Relaxed structures: F-43m GaAs(110) on Pcca BiGaO3(001)

4 cells of GaAs(110) on 3 of BiGaO3(001), with [001] along [100]; the film is strained by −3.4% and −4.2% in the plane and +2.5% along its normal. The learned potential PET-MAD placed the film on the substrate, for up to three pairs of terminations. DFT then relaxed up to 6 Å on each side of the interface, with the rest of the substrate held and the rest of the film rigid, and the same atoms of each slab alone.

The strained slab of F-43m GaAs(110) alone (48 As and 48 Ga atoms), relaxed in r2SCAN+rVV10:
96
Lattice="0 5.4134 0 -15.4294 0 0 0 0 38.4" pbc="T T F"
As -11.815 3.186 7.652
As -7.958 3.187 7.652
As -4.101 3.187 7.653
As -0.242 3.187 7.652
Ga -13.743 4.392 8.358
Ga -9.887 4.392 8.358
Ga -6.03 4.392 8.359
Ga -2.172 4.392 8.359
Ga -11.814 2.124 9.881
Ga -7.957 2.124 9.882
Ga -4.099 2.124 9.882
Ga -0.241 2.124 9.882
As -13.742 0.698 10.024
As -9.885 0.698 10.024
As -6.028 0.698 10.025
As -2.17 0.698 10.024
As -11.813 3.374 12.004
As -7.955 3.374 12.004
As -4.098 3.375 12.004
As -0.241 3.375 12.004
Ga -13.741 4.79 12.064
Ga -9.884 4.79 12.064
Ga -6.027 4.79 12.064
Ga -2.169 4.79 12.064
As -13.74 0.697 14.083
As -9.883 0.697 14.083
As -6.025 0.697 14.083
As -2.168 0.697 14.083
Ga -11.812 2.1 14.083
Ga -7.954 2.1 14.083
Ga -4.097 2.1 14.083
Ga -0.24 2.1 14.083
As -11.811 3.404 16.13
As -7.954 3.404 16.13
As -4.097 3.404 16.13
As -0.239 3.404 16.13
Ga -13.74 4.807 16.13
Ga -9.883 4.807 16.13
Ga -6.026 4.807 16.13
Ga -2.168 4.807 16.13
As -13.74 0.697 18.177
As -9.883 0.697 18.177
As -6.025 0.697 18.177
As -2.168 0.697 18.177
Ga -11.812 2.1 18.177
Ga -7.954 2.1 18.177
Ga -4.097 2.1 18.177
Ga -0.24 2.1 18.177
As -11.811 3.404 20.224
As -7.954 3.404 20.224
As -4.097 3.404 20.224
As -0.239 3.404 20.224
Ga -13.74 4.807 20.224
Ga -9.883 4.807 20.224
Ga -6.026 4.807 20.224
Ga -2.168 4.807 20.224
As -13.74 0.697 22.271
As -9.883 0.697 22.271
As -6.025 0.697 22.271
As -2.168 0.697 22.271
Ga -11.812 2.1 22.271
Ga -7.954 2.1 22.271
Ga -4.097 2.1 22.271
Ga -0.24 2.1 22.271
As -11.811 3.404 24.318
As -7.954 3.404 24.318
As -4.097 3.404 24.318
As -0.239 3.404 24.318
Ga -13.74 4.807 24.318
Ga -9.883 4.807 24.318
Ga -6.026 4.807 24.318
Ga -2.168 4.807 24.318
Ga -11.813 2.083 26.337
Ga -7.955 2.083 26.337
Ga -4.098 2.083 26.337
Ga -0.241 2.083 26.337
As -13.742 0.67 26.386
As -9.884 0.67 26.386
As -6.027 0.67 26.386
As -2.17 0.67 26.386
As -11.815 3.403 28.371
As -7.958 3.403 28.371
As -4.101 3.403 28.371
As -0.243 3.403 28.371
Ga -13.743 4.824 28.511
Ga -9.886 4.824 28.511
Ga -6.029 4.824 28.511
Ga -2.171 4.824 28.511
Ga -11.819 1.681 30.037
Ga -7.961 1.681 30.037
Ga -4.104 1.681 30.037
Ga -0.247 1.681 30.037
As -13.748 0.477 30.739
As -9.89 0.477 30.739
As -6.033 0.477 30.739
As -2.176 0.477 30.739
